Relaxed structures: P213 PtAl(100) on I41/amd Mo2N(001)

4 cells of PtAl(100) on 5 of Mo2N(001), with [001] along [120]; the film is strained by −2.3% and −2.3% in the plane and +2.4% along its normal. The learned potential PET-MAD placed the film on the substrate, for up to three pairs of terminations. DFT then relaxed up to 6 Å on each side of the interface, with the rest of the substrate held and the rest of the film rigid, and the same atoms of each slab alone.

The interface (40 Al, 60 Mo, 30 N and 40 Pt atoms), relaxed in r2SCAN+rVV10:
170
Lattice="4.2552 8.5105 0 -8.5105 4.2552 0 0 0 38.4" pbc="T T F"
N -0.026 2.052 7.611
N -4.282 6.308 7.611
N -0.027 6.308 7.611
N -4.282 10.563 7.611
N -0.026 10.563 7.611
Mo -2.152 2.256 7.906
Mo -6.408 6.511 7.906
Mo -2.152 6.511 7.906
Mo 2.103 6.511 7.906
Mo -2.152 10.766 7.906
Mo -4.269 4.224 7.954
Mo -0.014 4.224 7.954
Mo -4.269 8.479 7.954
Mo -0.014 8.479 7.954
Mo -4.269 12.735 7.954
Mo -6.407 4.263 9.663
Mo -2.152 4.263 9.663
Mo 2.103 4.263 9.663
Mo -2.152 8.518 9.663
Mo 2.103 8.518 9.663
Mo -0.029 2.08 9.781
Mo -4.285 6.335 9.781
Mo -0.029 6.335 9.781
Mo -4.285 10.59 9.781
Mo -0.029 10.59 9.781
N -2.166 2.107 9.903
N -6.421 6.362 9.903
N -2.166 6.362 9.903
N 2.089 6.362 9.903
N -2.166 10.617 9.903
Mo -0.034 0.022 11.708
Mo -4.289 4.277 11.708
Mo -0.034 4.277 11.708
Mo -4.289 8.533 11.708
Mo -0.034 8.532 11.708
N -6.433 4.256 11.789
N -2.177 4.256 11.789
N 2.078 4.256 11.789
N -2.177 8.511 11.789
N 2.078 8.511 11.789
Mo -2.11 2.131 11.973
Mo -6.366 6.386 11.973
Mo -2.11 6.386 11.973
Mo 2.145 6.386 11.973
Mo -2.11 10.641 11.973
Mo 0.009 2.13 13.6
Mo -4.282 6.375 13.597
Mo 0.001 6.383 13.608
Mo -4.254 10.641 13.556
Mo -0.025 10.633 13.623
N 0.001 0.003 13.82
N -4.245 4.255 13.808
N 0.013 4.256 13.825
N -4.25 8.516 13.792
N 0.005 8.506 13.83
Mo -2.108 4.244 13.892
Mo -6.386 4.266 13.871
Mo -6.38 8.496 13.87
Mo -2.121 8.52 13.879
Mo 2.136 8.514 13.879
N -4.253 10.658 15.602
N 0.022 2.126 15.672
N -4.268 6.38 15.671
N 0.014 6.379 15.691
N -0.004 10.626 15.725
Mo -2.135 2.116 15.776
Mo -6.373 6.385 15.794
Mo -2.119 6.405 15.759
Mo 2.139 6.363 15.77
Mo -2.153 10.695 15.779
Mo -4.314 4.235 15.934
Mo -4.268 8.512 15.888
Mo -8.454 4.272 15.963
Mo 0.036 4.252 15.952
Mo 0.053 8.484 15.966
Mo -2.168 4.294 17.575
Mo 2.173 8.47 17.648
Mo -2.137 8.563 17.638
Mo -0.132 2.181 17.748
Mo -4.042 6.397 17.713
Mo -4.286 10.535 17.66
Mo -4.153 2.097 17.802
Mo -6.292 4.269 17.769
Mo 0.027 6.347 17.805
N -6.289 6.359 17.837
N -2.005 6.415 17.82
Mo -6.335 8.463 17.782
N -2.111 10.68 17.823
N -2.12 2.136 17.87
N 2.129 6.379 17.858
Pt -4.213 8.487 19.648
Pt -3.656 4.485 19.861
Al -0.984 4.341 19.979
Al -5.398 6.367 20.018
Pt 2.855 6.746 20.047
Al -3.027 10.719 20.038
Al 1.089 8.618 20.096
Pt 0.657 2.452 20.187
Pt -1.382 8.77 20.155
Al 1.834 4.58 20.839
Al -0.451 0.34 20.887
Al -4.658 2.446 20.934
Pt -6.383 4.303 20.919
Pt 0.023 6.408 20.889
Al -2.646 6.696 20.856
Pt -2.134 2.255 21.058
Pt -1.873 4.754 22.488
Al -4.401 4.936 22.459
Pt -6.093 6.875 22.465
Al 1.984 7.074 22.473
Pt 0.252 8.975 22.529
Al -2.351 9.167 22.46
Pt -3.98 11.087 22.465
Al -0.151 2.853 22.553
Al -7.17 4.719 23.417
Pt 0.964 4.952 23.424
Al -0.776 6.841 23.401
Pt -3.35 7.069 23.399
Al -4.986 8.966 23.416
Pt -1.208 0.689 23.457
Al -2.925 2.596 23.451
Pt -5.475 2.812 23.451
Pt 0.646 2.422 24.987
Al -1.067 4.326 24.954
Pt -3.596 4.557 24.98
Al -5.324 6.445 24.955
Pt 2.782 6.673 24.988
Al 1.05 8.563 24.974
Pt -1.489 8.793 24.972
Al -3.206 10.69 24.963
Al -0.427 0.299 25.918
Pt -2.135 2.182 25.916
Al -4.682 2.427 25.918
Pt -6.391 4.31 25.916
Al 1.701 4.554 25.918
Pt -0.008 6.437 25.916
Al -2.554 6.682 25.918
Pt -4.263 8.565 25.916
Pt -1.857 4.701 27.45
Pt -6.113 6.829 27.45
Pt 0.27 8.957 27.45
Pt -3.985 11.084 27.45
Al -0.143 2.797 27.453
Al -4.398 4.924 27.453
Al 1.985 7.052 27.453
Al -2.271 9.18 27.453
Pt -1.225 0.684 28.338
Pt -5.48 2.811 28.338
Pt 0.903 4.939 28.338
Pt -3.353 7.066 28.338
Al -2.929 2.591 28.418
Al -7.184 4.719 28.418
Al -0.801 6.847 28.418
Al -5.056 8.974 28.418
Pt 0.608 2.451 29.935
Pt -3.647 4.579 29.935
Pt 2.736 6.706 29.935
Pt -1.519 8.834 29.935
Al -1.111 4.339 30.025
Al -5.366 6.467 30.025
Al 1.017 8.595 30.025
Al -3.238 10.722 30.025
Al -0.418 0.289 30.842
Pt -2.164 2.162 30.797
Al -4.673 2.416 30.842
Pt -6.419 4.29 30.797
Al 1.71 4.544 30.842
Pt -0.036 6.417 30.797
Al -2.546 6.672 30.842
Pt -4.292 8.545 30.797

The strained slab of P213 PtAl(100) alone (40 Al and 40 Pt atoms), relaxed in r2SCAN+rVV10:
80
Lattice="4.2552 8.5105 0 -8.5105 4.2552 0 0 0 24" pbc="T T F"
Pt 0.622 2.446 6.643
Al -1.076 4.286 6.612
Pt -3.633 4.573 6.643
Al -5.332 6.414 6.612
Pt 2.75 6.701 6.643
Al 1.051 8.542 6.612
Pt -1.505 8.829 6.643
Al -3.204 10.669 6.612
Al -0.477 0.309 7.387
Al -4.732 2.436 7.387
Al 1.651 4.564 7.386
Al -2.605 6.691 7.387
Pt -2.196 2.177 7.522
Pt -6.451 4.304 7.522
Pt -0.068 6.432 7.522
Pt -4.323 8.559 7.522
Al -0.165 2.789 9.027
Al -4.421 4.917 9.027
Al 1.962 7.045 9.027
Al -2.293 9.172 9.027
Pt -1.865 4.714 9.082
Pt -6.121 6.841 9.082
Pt 0.262 8.969 9.082
Pt -3.993 11.097 9.082
Pt -1.226 0.669 9.972
Al -2.929 2.587 9.984
Pt -5.481 2.796 9.972
Al -7.184 4.715 9.984
Pt 0.901 4.924 9.972
Al -0.801 6.842 9.984
Pt -3.354 7.052 9.972
Al -5.056 8.97 9.984
Pt 0.603 2.435 11.532
Al -1.11 4.335 11.53
Pt -3.652 4.562 11.532
Al -5.365 6.462 11.53
Pt 2.73 6.69 11.532
Al 1.018 8.59 11.53
Pt -1.525 8.818 11.532
Al -3.237 10.718 11.53
Al -0.464 0.316 12.474
Pt -2.173 2.199 12.472
Al -4.72 2.444 12.474
Pt -6.429 4.327 12.472
Al 1.663 4.572 12.474
Pt -0.046 6.454 12.472
Al -2.592 6.699 12.474
Pt -4.301 8.582 12.472
Al -0.181 2.814 14.009
Pt -1.895 4.719 14.006
Al -4.436 4.942 14.009
Pt -6.151 6.846 14.006
Al 1.947 7.069 14.009
Pt 0.232 8.974 14.006
Al -2.309 9.197 14.009
Pt -4.023 11.101 14.006
Pt -1.263 0.701 14.894
Pt -5.518 2.829 14.894
Pt 0.865 4.956 14.894
Pt -3.39 7.084 14.894
Al -2.967 2.609 14.974
Al -7.222 4.736 14.974
Al -0.839 6.864 14.974
Al -5.094 8.992 14.974
Pt 0.57 2.468 16.492
Pt -3.685 4.596 16.492
Pt 2.698 6.723 16.492
Pt -1.557 8.851 16.492
Al -1.149 4.356 16.582
Al -5.404 6.484 16.582
Al 0.979 8.612 16.582
Al -3.276 10.739 16.582
Al -0.456 0.306 17.398
Pt -2.202 2.179 17.353
Al -4.711 2.434 17.398
Pt -6.457 4.307 17.353
Al 1.672 4.561 17.398
Pt -0.074 6.435 17.353
Al -2.584 6.689 17.398
Pt -4.33 8.562 17.353
